Relaxed point defects in Ga2Al4O9 (P-3c1)

Each is one defect in a periodic cell, named by the atoms that it adds and removes. Nearby atoms may have rearranged, and its site needn't be the most stable one. Unless it was free, the lattice is the bulk crystal's, which may come from another functional.

One interstitial Mg atom (Al32Ga16MgO72, charge +2), loosely relaxed in r2SCAN:
121
Lattice="9.669 0 0 4.8345 8.3736 0 0 0 13.1524" pbc="T T T"
Al 9.66 2.788 0.222
Al 7.254 6.986 0.223
Al 12.092 6.972 0.223
O 5.719 1.473 1.036
O 3.25 2.686 1.036
O 5.535 4.216 1.036
O 3.111 0.141 1.091
O 7.921 0.123 1.084
O 0.981 1.452 1.085
O 7.99 2.623 1.091
O 10.325 4.295 1.08
O 3.401 5.608 1.091
O 8.226 5.657 1.08
O 5.603 6.796 1.085
O 10.455 6.793 1.08
Ga 0 -0.001 1.895
Ga 7.311 4.227 1.885
Ga 12.021 4.218 1.886
Ga 9.675 8.301 1.886
Mg 4.834 2.792 2.184
Al 9.669 5.582 2.447
Al 2.362 1.361 2.461
Al 7.311 1.364 2.461
Al 4.83 5.648 2.462
O 6.342 0.012 3.276
O 8.927 1.329 3.286
O 4.054 1.411 3.317
O 6.42 2.803 3.318
O 1.673 2.876 3.276
O 4.03 4.157 3.319
O 8.767 4.179 3.283
O 6.488 5.486 3.274
O 11.334 5.503 3.285
O 8.904 7.063 3.283
O 13.723 7.066 3.286
O 6.358 8.352 3.286
Al 9.675 2.79 4.144
Al 7.248 6.973 4.144
Al 12.084 6.983 4.144
Al 4.835 2.791 4.483
Ga 0 -0.001 4.681
Ga 7.27 4.201 4.685
Ga 12.064 4.196 4.687
Ga 9.671 8.35 4.685
O 10.436 1.561 5.487
O 8.201 2.738 5.49
O 10.341 4.069 5.485
O 12.866 5.733 5.49
O 8.022 5.756 5.486
O 5.803 6.928 5.487
O 10.643 6.921 5.485
O 7.938 8.275 5.49
O 12.766 8.258 5.486
O 5.577 1.527 5.576
O 3.369 2.78 5.576
O 5.557 4.066 5.577
Al 9.669 5.582 6.34
Al 2.401 1.394 6.36
Al 7.261 1.383 6.361
Al 4.841 5.597 6.36
Al 9.664 2.791 6.816
Al 7.254 6.982 6.817
Al 12.089 6.974 6.816
Al 4.835 2.791 6.979
O 1.727 0.115 7.647
O 8.706 1.438 7.648
O 8.985 4.306 7.643
O 11.116 5.628 7.643
O 4.07 6.821 7.647
O 8.905 6.813 7.643
O 6.578 0.105 7.656
O 3.855 1.429 7.684
O 1.636 2.625 7.656
O 6.504 2.624 7.685
O 4.145 4.32 7.685
O 6.289 5.644 7.656
Ga 0 0 8.48
Ga 7.266 4.205 8.471
Ga 12.064 4.19 8.471
Ga 9.678 8.352 8.471
Al 2.404 1.379 9.023
Al 7.272 1.392 9.024
Al 4.827 5.602 9.023
Al 9.669 5.582 9.017
O 5.603 1.307 9.828
O 3.164 2.867 9.828
O 5.735 4.2 9.828
O 8.144 0.002 9.873
O 0.764 1.319 9.873
O 8.032 2.864 9.857
O 10.55 4.188 9.863
O 8.021 5.517 9.863
O 12.841 5.523 9.857
O 10.435 7.042 9.864
O 5.595 7.052 9.872
O 8.134 8.36 9.857
Al 4.835 2.792 10.531
Al 9.671 2.789 10.703
Al 7.249 6.978 10.703
Al 12.087 6.981 10.703
Ga 0 -0.001 11.243
Ga 7.27 4.195 11.214
Ga 12.069 4.198 11.213
Ga 9.668 8.353 11.214
O 4.03 1.554 11.988
O 6.307 2.714 11.988
O 4.163 4.105 11.988
O 8.911 1.556 12.088
O 11.131 2.754 12.079
O 8.978 4.07 12.08
O 6.489 5.73 12.079
O 11.325 5.74 12.08
O 8.704 6.937 12.079
O 13.534 6.938 12.088
O 6.562 8.252 12.088
O 11.387 8.262 12.079
Al 2.405 1.39 12.896
Al 7.262 1.388 12.895
Al 4.835 5.595 12.895
Al 9.669 5.582 12.902
Al 4.834 2.791 13.038

One interstitial Mg atom (Al32Ga16MgO72), loosely relaxed in r2SCAN:
121
Lattice="9.669 0 0 4.8345 8.3736 0 0 0 13.1524" pbc="T T T"
Al 4.83 2.805 0.213
Al 9.668 2.791 0.205
Al 7.241 6.967 0.213
Al 12.1 6.974 0.214
O 3.096 0.119 1.022
O 7.959 0.119 1.027
O 5.806 1.445 1.023
O 3.168 2.647 1.026
O 5.515 4.302 1.048
O 3.385 5.632 1.049
O 8.21 5.607 1.026
O 5.602 6.813 1.048
O 10.434 6.808 1.023
O 0.966 1.442 1.052
O 8.017 2.628 1.051
O 10.353 4.301 1.052
Ga 4.834 -0.001 1.807
Ga 7.246 4.182 1.867
Ga 12.084 4.193 1.867
Ga 4.84 8.372 1.868
Al 2.416 1.41 2.397
Al 7.264 1.388 2.397
Al 4.832 5.582 2.393
Al 9.655 5.574 2.397
O 8.922 1.324 3.235
O 4.063 1.371 3.171
O 11.31 2.878 3.234
O 3.932 4.211 3.237
O 8.77 4.169 3.234
O 6.47 5.487 3.236
O 4.096 7.048 3.239
O 8.865 7.019 3.172
O 11.241 8.354 3.172
O 6.464 2.829 3.275
O 11.302 5.546 3.275
O 6.402 8.371 3.274
Al 4.781 2.795 4.072
Al 9.668 2.791 4.081
Al 7.271 6.929 4.071
Al 12.114 7.02 4.075
Mg 4.834 0 4.325
Ga 0.031 0.001 4.614
Ga 7.234 4.156 4.613
Ga 12.067 4.216 4.613
O 10.444 1.565 5.442
O 8.217 2.73 5.443
O 3.37 2.774 5.393
O 10.34 4.077 5.442
O 7.996 5.719 5.393
O 12.8 8.253 5.395
O 5.506 4.054 5.454
O 12.84 5.764 5.456
O 5.821 6.93 5.455
O 5.574 1.464 5.573
O 10.563 7 5.572
O 8.028 8.286 5.572
Al 7.337 1.379 6.325
Al 2.384 1.482 6.323
Al 9.609 5.515 6.322
Al 4.832 5.582 6.296
Ga 4.821 0.001 6.74
Al 9.667 2.791 6.761
Al 4.829 2.868 6.795
Al 7.184 6.933 6.795
Al 12.152 6.945 6.797
O 1.742 0.122 7.634
O 6.91 0.11 7.614
O 8.788 1.483 7.629
O 3.702 1.741 7.605
O 6.486 2.616 7.635
O 1.572 2.682 7.627
O 8.974 4.209 7.627
O 4.121 4.354 7.609
O 6.252 5.578 7.609
O 11.107 5.635 7.635
O 8.724 6.524 7.606
O 4.126 6.814 7.609
Ga 0.01 0.009 8.453
Ga 7.255 4.174 8.452
Ga 12.072 4.188 8.452
Ga 9.681 8.372 8.865
Al 2.405 1.432 8.975
Al 7.297 1.39 8.976
Al 9.642 5.549 8.974
Al 4.834 5.582 8.976
O 0.772 1.329 9.846
O 8.02 2.855 9.847
O 5.714 4.184 9.828
O 10.55 4.188 9.845
O 12.853 5.52 9.829
O 5.607 7.042 9.829
O 3.265 0.043 9.935
O 5.663 1.341 9.936
O 3.176 2.878 9.864
O 8.006 5.496 9.864
O 10.419 6.987 9.936
O 12.994 8.372 9.867
Al 4.836 2.815 10.698
Al 9.671 2.79 10.681
Al 7.232 6.967 10.697
Al 12.108 6.965 10.699
Ga 0.002 0.005 11.212
Ga 7.256 4.183 11.212
Ga 12.082 4.185 11.212
Ga 4.833 -0.001 11.417
O 8.907 1.561 12.049
O 11.114 2.745 12.048
O 4.149 4.077 12.044
O 8.986 4.065 12.049
O 6.481 5.74 12.045
O 13.543 6.928 12.045
O 4.062 1.576 12.072
O 6.289 2.763 12.062
O 11.335 5.732 12.063
O 8.69 6.916 12.072
O 6.55 8.251 12.062
O 11.419 8.254 12.073
Al 2.397 1.401 12.886
Al 7.266 1.41 12.886
Al 4.835 5.582 12.878
Al 9.675 5.562 12.886

One interstitial Mg atom (Al32Ga16MgO72, charge +1, atomic moments summing to 1 μB), loosely relaxed in r2SCAN:
121
Lattice="9.669 0 0 4.8345 8.3736 0 0 0 13.1524" pbc="T T T"
Al 4.828 2.807 0.219
Al 9.668 2.791 0.21
Al 7.24 6.964 0.219
Al 12.103 6.974 0.219
O 3.096 0.119 1.018
O 7.962 0.12 1.025
O 5.806 1.445 1.018
O 3.165 2.648 1.025
O 8.21 5.604 1.025
O 10.434 6.809 1.018
O 0.965 1.444 1.053
O 8.019 2.628 1.053
O 5.516 4.302 1.05
O 10.352 4.3 1.053
O 3.385 5.632 1.051
O 5.601 6.812 1.05
Ga 4.834 0 1.791
Ga 0.007 -0.001 1.867
Ga 7.247 4.18 1.867
Ga 12.082 4.193 1.867
Al 2.415 1.412 2.397
Al 7.267 1.388 2.397
Al 4.834 5.582 2.395
Al 9.654 5.572 2.397
O 8.92 1.322 3.247
O 4.063 1.378 3.168
O 11.314 2.877 3.248
O 3.93 4.212 3.245
O 8.771 4.173 3.247
O 6.473 5.485 3.245
O 8.86 7.017 3.169
O 4.099 7.05 3.246
O 11.247 8.352 3.168
O 1.567 0.001 3.278
O 6.469 2.828 3.278
O 11.301 5.543 3.278
Al 4.786 2.799 4.06
Al 9.668 2.791 4.086
Al 7.268 6.932 4.061
Al 12.117 7.015 4.061
Mg 4.834 -0.001 4.294
Ga 0.022 0.002 4.615
Ga 7.241 4.166 4.615
Ga 12.072 4.206 4.615
O 3.38 2.764 5.426
O 8.001 5.732 5.427
O 12.788 8.25 5.427
O 10.435 1.561 5.457
O 8.219 2.741 5.457
O 5.512 4.053 5.456
O 10.349 4.07 5.456
O 12.839 5.759 5.456
O 5.819 6.934 5.456
O 5.578 1.457 5.564
O 10.557 7 5.564
O 8.033 8.29 5.563
Al 7.326 1.395 6.31
Al 2.379 1.461 6.31
Al 9.631 5.518 6.31
Al 4.833 5.582 6.292
Ga 4.831 0 6.686
Al 9.668 2.791 6.774
Al 4.841 2.867 6.78
Al 7.181 6.946 6.781
Al 12.147 6.934 6.781
O 1.737 0.122 7.631
O 6.733 0.098 7.604
O 8.74 1.457 7.625
O 3.799 1.596 7.602
O 6.488 2.621 7.631
O 1.619 2.654 7.625
O 4.131 4.333 7.611
O 8.977 4.262 7.625
O 6.266 5.598 7.612
O 11.11 5.63 7.631
O 8.804 6.68 7.603
O 4.103 6.816 7.611
Ga 0.005 0 8.46
Ga 7.248 4.182 8.46
Ga 12.083 4.191 8.46
Ga 4.836 -0.001 8.91
Al 2.386 1.419 8.989
Al 7.289 1.411 8.989
Al 9.663 5.542 8.989
Al 4.833 5.582 8.983
O 10.424 1.326 9.839
O 3.185 2.862 9.841
O 8.022 2.869 9.84
O 5.72 4.188 9.828
O 10.559 4.177 9.839
O 3.184 5.511 9.827
O 8.014 5.514 9.841
O 5.598 7.047 9.828
O 12.972 8.37 9.842
O 3.257 0.038 9.924
O 5.657 1.347 9.924
O 10.424 6.987 9.924
Al 4.836 2.82 10.702
Al 9.669 2.79 10.69
Al 7.225 6.964 10.701
Al 12.111 6.962 10.702
Ga 9.667 0.004 11.221
Ga 7.256 4.186 11.221
Ga 12.083 4.182 11.221
Ga 4.833 -0.001 11.465
O 8.904 1.563 12.042
O 11.114 2.743 12.042
O 4.149 4.076 12.04
O 8.987 4.067 12.042
O 6.481 5.742 12.041
O 13.541 6.928 12.04
O 4.059 1.579 12.068
O 6.287 2.76 12.056
O 11.333 5.734 12.057
O 8.688 6.912 12.068
O 6.551 8.251 12.056
O 11.424 8.255 12.068
Al 2.393 1.401 12.889
Al 7.268 1.413 12.889
Al 4.834 5.582 12.88
Al 9.676 5.559 12.889
